Relaxed point defects in LuCsO2 (P63/mmc)

Each is one defect in a periodic cell, named by the atoms that it adds and removes. Nearby atoms may have rearranged, and its site needn't be the most stable one. Unless it was free, the lattice is the bulk crystal's, which may come from another functional.

One O vacancy (Cs18Lu18O35, charge +2), relaxed in r2SCAN:
71
Lattice="10.3868 0 0 5.1934 8.9952 0 0 0 13.5985" pbc="T T T"
Lu 3.466 0.001 0.026
Lu 6.924 -0.001 0.025
Lu 5.195 2.985 0.011
Lu 6.939 6.006 0.011
Lu 10.389 5.999 0.027
Lu 13.838 6.005 0.011
O 3.452 2.04 1.097
O 6.939 2.04 1.095
O 5.195 4.998 1.06
O 8.628 4.968 1.094
O 12.148 4.968 1.097
O 6.886 7.987 1.095
O 10.388 7.996 1.123
O 13.891 7.987 1.097
Cs 5.202 1.006 3.42
Cs 3.479 4.008 3.406
Cs 6.922 4.008 3.405
Cs 5.202 6.992 3.407
Cs 8.664 7.002 3.424
Cs 12.126 7.002 3.422
Cs 1.756 0.994 3.523
Cs 8.645 0.994 3.524
Cs 10.393 4.024 3.521
O 3.455 1.986 5.675
O 6.938 1.985 5.676
O 10.389 1.997 5.665
O 5.196 4.996 5.681
O 8.673 4.991 5.675
O 12.106 4.992 5.675
O 6.931 8.009 5.676
O 10.388 7.995 5.695
O 13.846 8.009 5.677
Lu 1.735 2.997 6.806
Lu 5.197 3 6.775
Lu 8.659 2.996 6.806
Lu 3.468 5.995 6.776
Lu 6.927 5.995 6.775
Lu 10.39 6.006 6.801
Lu 5.197 8.994 6.806
Lu 8.667 8.989 6.803
Lu 12.112 8.988 6.802
O 1.731 1.001 7.911
O 5.196 1.008 7.906
O 8.662 1.001 7.911
O 3.463 3.995 7.891
O 6.932 3.995 7.891
O 10.39 3.994 7.91
O 5.197 6.999 7.892
O 8.652 6.991 7.905
O 12.129 6.99 7.905
Cs 3.461 1.985 10.12
Cs 6.917 1.987 10.12
Cs 5.189 4.993 10.144
Cs 8.658 5 10.121
Cs 12.107 4.999 10.12
Cs 6.931 7.992 10.121
Cs 13.835 7.992 10.121
Cs 10.382 1.997 10.24
Cs 10.383 7.991 10.252
O 3.484 4.01 12.438
O 6.905 4.011 12.437
O 5.195 6.976 12.438
O 5.196 0.997 12.524
O 8.661 6.999 12.523
O 12.117 6.999 12.524
O 1.651 1.049 12.634
O 8.737 1.047 12.63
O 10.389 3.902 12.635
Lu 1.911 3.102 13.478
Lu 8.478 3.101 13.475
Lu 5.194 8.793 13.478

One O vacancy (Cs18Lu18O35, charge +1, atomic moments summing to 0.3 μB), relaxed in r2SCAN:
71
Lattice="10.3868 0 0 5.1934 8.9952 0 0 0 13.5985" pbc="T T T"
Lu 3.464 0 0.01
Lu 6.927 -0.001 0.011
Lu 5.195 2.984 0.002
Lu 6.939 6.003 0.003
Lu 10.389 5.996 0.01
Lu 13.839 6.003 0.002
O 3.47 2.018 1.096
O 6.92 2.019 1.096
O 5.195 4.997 1.072
O 8.633 4.992 1.09
O 12.14 4.992 1.094
O 6.909 7.976 1.09
O 10.387 7.994 1.113
O 13.866 7.979 1.095
Cs 5.2 1.005 3.404
Cs 3.473 4.005 3.392
Cs 6.927 4.005 3.393
Cs 5.2 6.995 3.393
Cs 8.662 7 3.409
Cs 12.125 7 3.405
Cs 1.755 0.994 3.486
Cs 8.644 0.993 3.486
Cs 10.393 4.024 3.487
O 3.461 1.998 5.688
O 6.931 1.997 5.689
O 10.389 1.999 5.686
O 5.196 4.998 5.687
O 8.661 4.995 5.688
O 12.117 4.995 5.688
O 6.927 8 5.688
O 10.389 7.996 5.691
O 13.852 8 5.688
Lu 0.004 0 6.806
Lu 1.735 3 6.806
Lu 5.197 3.002 6.787
Lu 8.658 3 6.807
Lu 3.468 5.997 6.787
Lu 6.926 5.997 6.787
Lu 10.391 6.004 6.8
Lu 8.665 8.993 6.8
Lu 12.116 8.993 6.801
O 1.736 1 7.911
O 5.196 1.005 7.907
O 8.659 1 7.912
O 3.464 3.999 7.907
O 6.93 3.999 7.907
O 10.391 4.001 7.912
O 5.197 6.999 7.906
O 8.656 6.996 7.907
O 12.125 6.995 7.908
Cs 3.461 1.988 10.146
Cs 6.92 1.988 10.148
Cs 8.658 4.998 10.146
Cs 12.109 4.998 10.146
Cs 6.929 7.993 10.146
Cs 13.839 7.994 10.148
Cs 10.383 1.996 10.237
Cs 5.19 4.994 10.176
Cs 10.384 7.992 10.24
O 5.196 0.993 12.5
O 3.463 3.995 12.465
O 6.925 3.992 12.462
O 5.191 6.997 12.461
O 8.662 6.998 12.498
O 12.115 6.999 12.5
O 1.686 1.026 12.563
O 8.704 1.025 12.561
O 10.389 3.942 12.564
Lu 1.844 3.061 13.523
Lu 8.547 3.062 13.522
Lu 5.195 8.865 13.522

One Cs vacancy (Cs17Lu18O36, charge -1), loosely relaxed in r2SCAN:
71
Lattice="10.3868 0 0 5.1934 8.9952 0 0 0 13.5985" pbc="T T T"
Lu 3.458 0.001 0.005
Lu 10.382 5.996 0.009
Lu 12.115 8.993 0.004
O 3.465 2.003 1.118
O 6.916 2.004 1.119
O 10.385 1.999 1.115
O 5.191 4.997 1.101
O 8.644 5 1.116
O 12.124 4.997 1.117
O 6.921 7.986 1.117
O 10.383 7.997 1.13
O 13.847 7.986 1.12
Cs 1.733 1.001 3.397
Cs 5.198 1.013 3.397
Cs 8.661 1.003 3.398
Cs 3.476 4.01 3.397
Cs 6.92 4.01 3.396
Cs 10.389 4.008 3.398
Cs 5.2 6.992 3.396
Cs 8.653 6.993 3.395
Cs 12.125 6.99 3.396
O 3.468 2.006 5.676
O 6.918 2.007 5.674
O 10.387 2 5.674
O 5.194 5 5.694
O 8.646 5.002 5.676
O 12.128 5.001 5.677
O 6.924 7.987 5.675
O 10.385 7.997 5.666
O 13.85 7.985 5.674
Lu 3.462 0.003 6.793
Lu 6.927 0.002 6.79
Lu 10.389 0.018 6.816
Lu 5.196 2.995 6.801
Lu 8.674 2.991 6.818
Lu 12.104 2.991 6.818
Lu 6.93 6.002 6.805
Lu 10.388 5.995 6.787
Lu 13.846 6.001 6.806
O 1.753 0.988 7.858
O 5.195 0.998 7.895
O 8.635 0.988 7.855
O 3.459 3.996 7.899
O 6.929 3.997 7.897
O 10.388 4.027 7.86
O 5.195 7.005 7.901
O 8.663 7.001 7.897
O 12.114 7.002 7.896
Cs 3.354 1.988 10.197
Cs 7.022 1.991 10.193
Cs 8.69 4.907 10.193
Cs 12.074 4.91 10.195
Cs 5.19 4.991 10.193
Cs 10.386 7.997 10.197
Cs 6.892 8.088 10.196
Cs 13.876 8.082 10.195
O 1.751 0.985 12.536
O 5.192 0.995 12.497
O 8.63 0.985 12.536
O 3.459 3.996 12.493
O 6.924 3.995 12.493
O 10.383 4.027 12.534
O 5.191 7 12.49
O 8.658 6.996 12.496
O 12.112 6.998 12.496
Lu 10.383 0.016 13.574
Lu 5.19 2.993 13.593
Lu 8.665 2.989 13.571
Lu 12.1 2.992 13.571
Lu 6.923 6.001 13.588
Lu 13.841 6.001 13.591

One Lu vacancy (Cs18Lu17O36, charge -3), relaxed in r2SCAN:
71
Lattice="10.3868 0 0 5.1934 8.9952 0 0 0 13.5985" pbc="T T T"
Lu 3.415 0.003 0
Lu 1.708 2.959 0
Lu 10.385 5.999 0.025
O 8.665 5.003 1.094
O 12.109 5.003 1.093
O 10.387 7.986 1.093
O 3.471 2.004 1.166
O 6.915 2.003 1.162
O 10.386 2.33 1.249
O 5.193 4.987 1.16
O 7.21 7.83 1.246
O 13.56 7.829 1.245
Cs 1.713 0.993 3.219
Cs 8.695 0.99 3.188
Cs 5.201 7.044 3.169
Cs 5.202 0.993 3.358
Cs 3.458 4.016 3.358
Cs 6.943 4.013 3.362
Cs 10.393 4.033 3.391
Cs 8.685 6.99 3.393
Cs 12.1 6.99 3.396
O 3.458 2 5.679
O 6.925 2.001 5.678
O 10.386 2.004 5.698
O 5.192 5 5.678
O 8.654 4.999 5.716
O 12.116 4.999 5.717
O 6.926 7.998 5.699
O 10.385 7.999 5.717
O 13.845 7.998 5.698
Lu 3.449 0.003 6.798
Lu 6.935 0.004 6.795
Lu 10.386 0.003 6.797
Lu 5.192 3.002 6.781
Lu 8.661 2.991 6.796
Lu 12.11 2.992 6.798
Lu 6.917 6.01 6.795
Lu 10.385 6.001 6.81
Lu 13.854 6.01 6.794
O 1.732 1.005 7.895
O 5.193 1.003 7.874
O 8.652 1.004 7.895
O 3.461 4.001 7.874
O 6.924 4.001 7.875
O 10.385 4.001 7.913
O 5.192 6.996 7.894
O 8.654 7 7.913
O 12.12 7.001 7.912
Cs 3.482 2.009 10.196
Cs 6.89 2.009 10.2
Cs 5.187 4.962 10.198
Cs 8.636 4.984 10.227
Cs 12.121 4.982 10.231
Cs 10.377 8.006 10.233
Cs 10.378 1.953 10.414
Cs 6.883 8.01 10.413
Cs 13.867 8.006 10.374
O 2.02 1.167 12.345
O 8.369 1.165 12.343
O 5.193 6.664 12.342
O 10.387 4.007 12.431
O 8.665 6.991 12.429
O 12.109 6.991 12.425
O 5.193 1.009 12.497
O 3.47 3.993 12.497
O 6.915 3.992 12.496
Lu 6.97 0.001 13.593
Lu 5.192 3 13.564
Lu 8.677 2.959 13.596
Lu 6.901 6.035 13.594
Lu 13.868 6.038 13.591

One Lu vacancy (Cs18Lu17O36, charge -2, atomic moments summing to 0.9 μB), relaxed in r2SCAN:
71
Lattice="10.3868 0 0 5.1934 8.9952 0 0 0 13.5985" pbc="T T T"
Lu 8.671 2.977 0.002
Lu 12.097 2.978 0.01
Lu 10.389 6.002 0.008
Lu 8.628 8.992 0.004
O 5.192 4.989 1.149
O 8.664 5.007 1.09
O 12.115 5.009 1.09
O 10.391 7.99 1.09
O 3.465 2.001 1.158
O 6.918 2.002 1.152
O 10.384 2.331 1.241
O 7.209 7.828 1.237
O 13.566 7.832 1.228
Cs 8.692 0.994 3.224
Cs 5.202 7.037 3.213
Cs 1.712 0.993 3.252
Cs 5.202 0.996 3.375
Cs 3.46 4.013 3.375
Cs 6.943 4.014 3.377
Cs 10.394 4.036 3.417
Cs 8.686 6.991 3.418
Cs 12.102 6.992 3.414
O 3.456 1.999 5.676
O 6.926 2.001 5.676
O 10.386 2.004 5.694
O 5.193 5.003 5.675
O 8.656 5.001 5.712
O 12.115 5.002 5.712
O 6.925 7.998 5.695
O 10.386 7.997 5.712
O 13.846 7.998 5.694
Lu 3.45 0.004 6.798
Lu 6.935 0.004 6.794
Lu 10.386 0.004 6.797
Lu 5.192 3.002 6.777
Lu 8.661 2.992 6.796
Lu 12.11 2.993 6.798
Lu 6.918 6.01 6.796
Lu 10.386 6.002 6.813
Lu 13.854 6.01 6.794
O 1.732 1.004 7.899
O 5.193 1.005 7.879
O 8.653 1.004 7.898
O 3.463 4 7.879
O 6.923 4 7.879
O 10.386 3.999 7.916
O 5.192 6.997 7.898
O 8.652 7.001 7.916
O 12.122 7.003 7.915
Cs 3.478 2.006 10.177
Cs 6.89 2.007 10.175
Cs 5.185 4.959 10.172
Cs 8.636 4.984 10.212
Cs 12.12 4.984 10.216
Cs 10.378 8.004 10.216
Cs 13.866 8.004 10.34
Cs 10.376 1.962 10.374
Cs 6.887 8.003 10.369
O 5.195 6.663 12.349
O 2.012 1.163 12.363
O 8.369 1.168 12.354
O 10.386 4.007 12.441
O 8.661 6.993 12.437
O 12.113 6.995 12.432
O 5.188 1.005 12.502
O 3.463 3.987 12.501
O 6.915 3.989 12.5
Lu 6.952 0.004 13.588
Lu 5.189 2.995 13.583
Lu 3.48 6.018 13.581
Lu 6.907 6.017 13.588

One interstitial O atom (Cs18Lu18O37, charge -2), relaxed in r2SCAN:
73
Lattice="10.3868 0 0 5.1934 8.9952 0 0 0 13.5985" pbc="T T T"
Lu 1.773 2.981 0.386
O 3.699 1.865 0.976
O 10.21 1.878 1.009
O 12.135 5.222 0.986
O 6.946 1.984 1.079
O 5.25 5.004 1.061
O 8.647 5.009 1.066
O 6.947 7.943 1.07
O 10.408 7.986 1.077
O 13.869 7.984 1.084
O 1.802 2.992 2.446
Cs 5.172 1.011 3.301
Cs 8.681 0.988 3.317
Cs 12.133 6.946 3.323
Cs 6.944 3.985 3.392
Cs 5.216 6.984 3.354
Cs 8.682 6.98 3.361
Cs 1.726 0.827 3.531
Cs 10.27 4.043 3.485
Cs 3.646 4.082 3.525
O 6.95 1.996 5.713
O 10.4 7.969 5.712
O 13.888 7.967 5.713
O 3.499 1.972 5.772
O 10.399 1.97 5.775
O 5.254 4.995 5.822
O 8.651 4.995 5.805
O 12.145 4.992 5.771
O 6.953 7.939 5.811
Lu 1.758 2.978 6.834
Lu 5.223 2.976 6.847
Lu 8.682 2.976 6.847
Lu 3.487 5.981 6.848
Lu 10.415 5.979 6.839
Lu 5.215 8.974 6.846
Lu 8.686 8.975 6.845
Lu 12.143 8.975 6.785
Lu 6.953 5.979 6.869
O 5.24 0.969 7.929
O 8.666 0.97 7.929
O 12.145 6.998 7.929
O 1.758 0.982 7.955
O 3.487 3.978 7.956
O 6.953 3.952 7.978
O 10.415 3.98 7.952
O 5.198 6.993 7.98
O 8.707 6.99 7.975
Cs 6.946 1.974 10.186
Cs 5.21 4.978 10.216
Cs 8.671 4.974 10.214
Cs 6.946 7.981 10.214
Cs 10.413 7.981 10.179
Cs 13.862 7.983 10.189
Cs 3.472 1.986 10.309
Cs 10.415 1.991 10.307
Cs 12.14 4.965 10.305
O 5.261 0.953 12.385
O 8.644 0.968 12.4
O 6.948 3.991 12.417
O 5.223 6.99 12.418
O 8.671 6.982 12.41
O 12.146 7.032 12.392
O 1.752 0.964 12.522
O 3.515 4.004 12.512
O 10.366 4.01 12.497
Lu 8.688 8.977 13.546
Lu 12.14 8.984 13.542
Lu 5.227 2.997 13.557
Lu 8.677 2.986 13.554
Lu 3.484 5.994 13.552
Lu 6.949 5.988 13.553
Lu 10.405 5.985 13.55
Lu 5.216 8.983 13.56

One interstitial O atom (Cs18Lu18O37, charge -1, atomic moments summing to 0.9 μB), loosely relaxed in r2SCAN:
73
Lattice="10.3868 0 0 5.1934 8.9952 0 0 0 13.5985" pbc="T T T"
Lu 10.365 0.02 0.003
Lu 12.105 3.014 0.086
O 3.715 1.869 1.038
O 10.171 1.945 1.05
O 12.069 5.207 1.048
O 6.922 2.011 1.084
O 5.212 5.014 1.089
O 8.638 5.013 1.082
O 6.923 7.977 1.096
O 10.377 7.997 1.086
O 13.835 8.005 1.102
O 2.111 2.755 2.112
Cs 10.475 3.947 3.333
Cs 5.149 1.026 3.36
Cs 8.656 0.979 3.358
Cs 6.997 3.986 3.4
Cs 8.71 6.943 3.398
Cs 5.219 6.982 3.354
Cs 12.135 7.007 3.369
Cs 1.701 0.818 3.649
Cs 3.605 4.116 3.61
O 6.959 1.982 5.713
O 8.691 4.971 5.734
O 10.416 7.966 5.714
O 13.906 7.957 5.721
O 3.504 1.968 5.768
O 10.426 1.963 5.76
O 5.272 4.977 5.801
O 12.166 4.972 5.756
O 6.977 7.924 5.806
Lu 8.701 2.968 6.816
Lu 10.433 5.965 6.816
Lu 12.16 8.967 6.798
Lu 1.773 2.971 6.853
Lu 5.243 2.966 6.852
Lu 3.506 5.975 6.854
Lu 6.976 5.959 6.855
Lu 5.229 8.96 6.854
Lu 8.706 8.958 6.855
O 5.25 0.962 7.938
O 8.687 0.966 7.926
O 10.423 3.974 7.94
O 12.158 6.981 7.924
O 1.773 0.971 7.96
O 6.979 3.948 7.962
O 3.503 3.97 7.959
O 5.224 6.975 7.97
O 8.723 6.965 7.962
Cs 6.939 1.984 10.184
Cs 10.401 1.987 10.244
Cs 5.194 4.988 10.215
Cs 8.666 4.983 10.203
Cs 12.131 4.981 10.243
Cs 6.93 7.987 10.224
Cs 10.398 7.98 10.189
Cs 13.858 7.979 10.216
Cs 3.466 1.985 10.273
O 5.21 0.994 12.431
O 8.627 0.984 12.427
O 6.906 4.027 12.436
O 8.629 7.01 12.44
O 12.119 7.035 12.428
O 1.724 1.018 12.536
O 3.449 4.002 12.527
O 10.373 4.01 12.493
O 5.184 7.008 12.468
Lu 6.906 0.014 13.563
Lu 5.226 3.025 13.565
Lu 8.634 3.006 13.554
Lu 6.911 6.011 13.584
Lu 10.376 6.017 13.56
Lu 13.827 6.012 13.596
Lu 8.65 8.965 13.577

One interstitial Cs atom (Cs19Lu18O36, charge +1), loosely relaxed in r2SCAN:
73
Lattice="10.3868 0 0 5.1934 8.9952 0 0 0 13.5985" pbc="T T T"
O 13.611 7.871 0.704
O 10.403 1.98 0.935
O 6.935 8.018 0.927
O 6.93 1.958 1
O 5.157 5.036 1.004
O 8.654 4.999 1.037
O 12.125 4.984 1.041
O 10.376 8.016 1.038
O 3.471 2.009 1.069
Cs 15.144 8.685 2.272
Cs 6.964 4.01 2.917
Cs 5.276 1.029 3.265
Cs 10.463 4.049 3.307
Cs 3.53 4.064 3.255
Cs 8.737 7.042 3.296
Cs 12.271 7.084 3.392
Cs 1.979 1.155 3.752
Cs 8.47 1.473 4.183
Cs 5.53 6.571 4.219
O 8.611 4.972 5.719
O 12.148 5.002 5.697
O 10.409 8.01 5.697
O 13.891 8.01 5.734
O 3.498 2.011 5.819
O 10.449 2.019 5.805
O 6.98 8.04 5.809
O 6.824 2.018 5.955
O 5.161 4.886 5.975
Lu 10.4 5.998 6.771
Lu 0.029 0.012 6.91
Lu 1.747 3.025 6.869
Lu 5.152 2.965 6.939
Lu 13.812 5.964 6.913
Lu 8.691 8.988 6.87
Lu 12.079 8.973 6.908
Lu 8.653 3.068 6.966
Lu 6.992 5.949 6.98
O 8.673 1.002 7.943
O 10.388 4.039 7.928
O 5.209 7.005 7.946
O 8.698 6.969 7.933
O 12.096 6.979 7.925
O 5.19 0.924 8.019
O 1.75 1.007 7.961
O 3.396 4.02 8.022
O 6.997 4.031 8.064
Cs 10.39 2.025 10.098
Cs 6.949 7.983 10.105
Cs 13.817 7.977 10.113
Cs 3.451 1.993 10.197
Cs 6.913 1.992 10.212
Cs 5.187 4.986 10.215
Cs 12.093 4.979 10.198
Cs 10.363 7.981 10.194
Cs 8.666 4.998 10.292
O 1.765 1.026 12.333
O 8.659 1.03 12.325
O 12.01 6.938 12.322
O 5.216 6.994 12.331
O 5.14 1.032 12.404
O 3.455 3.945 12.407
O 10.386 3.993 12.448
O 8.652 7 12.442
O 6.918 3.996 12.455
Lu 0.057 0.046 13.113
Lu 13.795 5.943 13.437
Lu 12.036 8.989 13.438
Lu 3.465 0.007 13.544
Lu 5.171 2.992 13.495
Lu 8.67 2.978 13.51
Lu 12.119 3.002 13.549
Lu 6.913 6.023 13.506
Lu 10.378 5.997 13.526

One interstitial Lu atom (Cs18Lu19O36, charge +3), relaxed in r2SCAN:
73
Lattice="10.3868 0 0 5.1934 8.9952 0 0 0 13.5985" pbc="T T T"
Lu 8.658 2.967 0.009
Lu 6.974 5.992 0.01
Lu 10.346 5.99 0.012
Lu 8.661 8.907 0.009
Lu 5.197 8.966 0.008
Lu 12.123 8.963 0.01
O 3.47 1.947 1.144
O 6.91 1.977 1.061
O 10.406 1.975 1.062
O 8.658 4.966 1.09
O 6.93 7.968 1.089
O 10.39 7.966 1.089
O 13.855 7.953 1.061
O 5.209 4.999 1.154
O 12.103 4.98 1.159
Lu 3.469 3.971 1.446
Cs 1.736 0.977 3.453
Cs 5.201 0.979 3.458
Cs 8.656 0.98 3.461
Cs 6.933 3.976 3.453
Cs 10.384 3.975 3.454
Cs 5.201 6.973 3.457
Cs 8.662 6.969 3.465
Cs 12.122 6.972 3.457
Cs 3.464 3.976 4.243
O 6.904 1.98 5.721
O 10.401 1.979 5.721
O 8.652 4.971 5.722
O 13.847 7.947 5.723
O 6.926 7.966 5.722
O 10.38 7.967 5.721
O 3.457 1.956 5.805
O 5.207 4.978 5.804
O 12.102 4.975 5.806
Lu 8.653 2.974 6.809
Lu 6.941 5.979 6.842
Lu 10.367 5.979 6.841
Lu 8.654 8.947 6.842
Lu 5.195 8.965 6.811
Lu 12.113 8.965 6.808
Lu 5.24 2.943 6.933
Lu 12.066 2.941 6.933
Lu 13.847 6.024 6.936
O 8.653 0.971 7.907
O 8.654 6.969 7.94
O 1.718 0.962 7.962
O 5.205 0.963 7.961
O 3.461 3.971 7.983
O 6.938 3.966 7.962
O 10.37 3.966 7.961
O 5.195 6.984 7.961
O 12.113 6.984 7.96
Cs 10.353 1.949 10.118
Cs 3.456 1.952 10.146
Cs 6.95 1.951 10.115
Cs 5.197 4.969 10.149
Cs 12.103 4.97 10.15
Cs 13.845 7.995 10.115
Cs 8.651 4.969 10.184
Cs 6.925 7.958 10.182
Cs 10.376 7.958 10.18
O 5.211 0.925 12.448
O 1.726 0.926 12.452
O 8.66 0.971 12.525
O 6.965 3.98 12.459
O 10.352 3.981 12.457
O 5.231 6.998 12.452
O 8.661 6.963 12.532
O 12.092 6.995 12.456
O 3.465 3.97 12.833
Lu 5.435 2.819 13.339
Lu 11.881 2.822 13.343
Lu 13.859 6.25 13.341

O in place of one Cs atom (Cs17Lu18O37, charge -1), loosely relaxed in r2SCAN:
72
Lattice="10.3868 0 0 5.1934 8.9952 0 0 0 13.5985" pbc="T T T"
Lu 3.46 0.006 0.012
Lu 6.926 0.007 0.028
Lu 10.383 0.02 0.004
Lu 5.192 3.002 0.016
Lu 8.667 2.99 0
Lu 6.929 6.004 0.019
Lu 10.386 5.998 0.012
Lu 13.849 6.003 0.014
O 3.466 2.005 1.135
O 6.915 2.012 1.145
O 10.392 2.005 1.139
O 5.194 5.002 1.126
O 8.652 5.006 1.143
O 12.123 5.005 1.133
O 6.928 7.993 1.144
O 10.378 7.995 1.145
O 13.85 7.987 1.145
Cs 1.733 1.016 3.414
Cs 5.203 1.018 3.363
Cs 3.475 4.008 3.41
Cs 6.943 4.003 3.438
Cs 10.403 4 3.416
Cs 5.207 7.015 3.434
Cs 8.66 7.002 3.395
Cs 12.133 6.999 3.362
Cs 8.679 1.014 3.472
O 10.394 8.004 5.618
O 3.49 2.033 5.668
O 6.94 2.013 5.699
O 5.222 5.014 5.712
O 8.66 4.97 5.722
O 12.163 5.007 5.667
O 6.898 8.015 5.72
O 13.866 8 5.695
O 10.375 1.994 5.765
Lu 12.03 8.946 6.705
Lu 3.471 0.019 6.781
Lu 1.761 3.018 6.848
Lu 5.224 3.001 6.805
Lu 3.48 6.023 6.809
Lu 6.944 6.007 6.833
Lu 10.407 5.997 6.779
Lu 0.063 0.041 6.907
Lu 8.724 3.03 6.917
O 8.436 0.845 7.878
O 1.862 1.004 7.863
O 5.198 0.986 7.874
O 3.489 4.013 7.917
O 6.946 4.006 7.935
O 10.466 4.119 7.864
O 5.213 7.017 7.937
O 8.682 7.012 7.886
O 12.109 7.011 7.873
O 9.495 1.558 8.65
Cs 3.361 2.001 10.206
Cs 6.996 2.007 10.242
Cs 8.731 4.867 10.226
Cs 12.09 4.926 10.205
Cs 5.214 5.008 10.218
Cs 10.381 7.996 10.172
Cs 6.878 8.115 10.232
Cs 13.905 8.081 10.247
O 5.195 1 12.519
O 3.465 4.003 12.511
O 6.927 4.001 12.52
O 5.196 7.004 12.518
O 8.655 6.999 12.507
O 12.117 7.006 12.517
O 1.749 0.989 12.556
O 8.629 0.987 12.57
O 10.386 4.026 12.555
Lu 12.102 2.996 13.586

O in place of one Cs atom (Cs17Lu18O37, charge -3), relaxed in r2SCAN:
72
Lattice="10.3868 0 0 5.1934 8.9952 0 0 0 13.5985" pbc="T T T"
Lu 3.437 0.014 0.023
Lu 10.355 0.031 0.007
Lu 5.163 3.017 0.039
Lu 8.639 3.008 0.014
Lu 12.077 3.01 0.01
Lu 6.894 6.015 0.038
Lu 6.897 0.015 0.052
Lu 10.36 6.013 0.05
O 3.429 2.023 1.143
O 5.159 5.019 1.127
O 12.121 5.017 1.144
O 6.888 8.013 1.142
O 13.834 7.981 1.145
O 6.879 2.023 1.164
O 10.37 2.008 1.152
O 8.612 5.029 1.162
O 10.361 8.009 1.159
Cs 1.75 0.996 3.382
Cs 5.202 0.991 3.379
Cs 3.508 3.992 3.382
Cs 5.227 6.969 3.382
Cs 8.673 7.003 3.383
Cs 12.148 6.985 3.36
Cs 8.683 1.006 3.526
Cs 6.977 3.975 3.519
Cs 10.402 3.981 3.518
O 6.818 1.875 5.593
O 3.537 1.962 5.621
O 12.253 4.985 5.556
O 8.706 5.145 5.591
O 6.988 7.943 5.621
O 13.923 7.876 5.557
O 10.417 7.974 5.57
O 10.506 1.924 5.714
O 5.268 4.948 5.663
Lu 1.829 2.951 6.736
Lu 10.445 5.994 6.69
Lu 5.278 8.93 6.742
Lu 12.144 8.941 6.694
Lu 8.714 8.957 6.749
Lu 5.296 2.94 6.771
Lu 7.022 5.932 6.77
Lu 3.515 5.963 6.773
Lu 8.897 2.855 7.502
O 8.672 0.711 7.686
O 10.639 4.121 7.673
O 1.84 0.935 7.825
O 12.176 6.961 7.835
O 5.238 0.927 7.872
O 3.528 3.942 7.871
O 6.953 3.978 7.885
O 5.267 6.96 7.873
O 8.733 6.99 7.871
O 9.263 2.667 9.543
Cs 11.726 4.526 10.149
Cs 10.514 7.891 10.134
Cs 13.996 8.48 10.148
Cs 3.396 1.939 10.168
Cs 4.923 5.129 10.173
Cs 6.906 8.106 10.175
Cs 6.823 2.114 10.304
Cs 8.47 5.039 10.292
O 3.43 3.994 12.519
O 5.177 7.025 12.516
O 12.088 7.016 12.535
O 1.728 1.004 12.559
O 5.157 1 12.565
O 8.589 1.002 12.645
O 6.872 4.029 12.571
O 10.348 4.055 12.648
O 8.637 7.03 12.562
Lu 13.811 6.019 13.582

O in place of one Cs atom (Cs17Lu18O37, charge -2, atomic moments summing to 0.9 μB), loosely relaxed in r2SCAN:
72
Lattice="10.3868 0 0 5.1934 8.9952 0 0 0 13.5985" pbc="T T T"
Lu 3.456 0.005 0.024
Lu 6.914 0.004 0.03
Lu 5.19 3.001 0.02
Lu 8.664 3 0.004
Lu 12.097 2.995 0.002
Lu 6.91 6.006 0.022
Lu 10.377 6.006 0.04
O 3.46 2.006 1.146
O 6.907 2.003 1.149
O 10.383 1.994 1.145
O 5.181 5.003 1.125
O 12.127 5.007 1.145
O 6.912 7.994 1.144
O 13.845 7.982 1.136
O 8.632 5.01 1.154
O 10.379 8.006 1.161
Cs 1.741 0.993 3.403
Cs 5.207 1.002 3.395
Cs 3.488 3.994 3.392
Cs 5.21 6.977 3.402
Cs 8.66 6.987 3.396
Cs 12.141 6.989 3.375
Cs 8.676 1.002 3.481
Cs 6.963 3.981 3.498
Cs 10.394 3.981 3.486
O 3.501 1.986 5.638
O 12.185 4.984 5.614
O 13.885 7.921 5.615
O 6.939 7.952 5.648
O 10.389 7.986 5.587
O 6.928 1.967 5.694
O 5.225 4.966 5.678
O 8.674 4.996 5.703
O 10.402 1.971 5.754
Lu 10.409 6.022 6.726
Lu 12.124 8.964 6.737
Lu 1.787 2.954 6.799
Lu 5.252 2.962 6.796
Lu 3.479 5.967 6.786
Lu 6.965 5.959 6.794
Lu 5.214 8.953 6.81
Lu 8.674 8.972 6.757
Lu 8.773 2.915 7.126
O 10.554 4.143 7.747
O 8.607 0.765 7.797
O 1.813 0.947 7.826
O 5.205 0.955 7.876
O 3.493 3.966 7.89
O 6.899 3.998 7.919
O 5.216 6.962 7.901
O 8.688 7.007 7.873
O 12.132 6.971 7.859
O 9.595 2.75 9.216
Cs 3.428 1.992 10.185
Cs 7.137 2.01 10.226
Cs 11.888 4.715 10.182
Cs 5.112 5.004 10.188
Cs 8.576 5.042 10.241
Cs 10.383 7.994 10.165
Cs 13.834 8.053 10.159
Cs 6.787 8.177 10.193
O 5.187 1 12.527
O 3.453 3.992 12.516
O 6.909 4.005 12.537
O 5.185 7 12.508
O 8.65 7.018 12.544
O 12.098 6.999 12.52
O 1.753 0.995 12.562
O 8.623 0.978 12.591
O 10.371 4.042 12.618
Lu 10.372 0.017 13.594
Lu 13.831 5.999 13.596
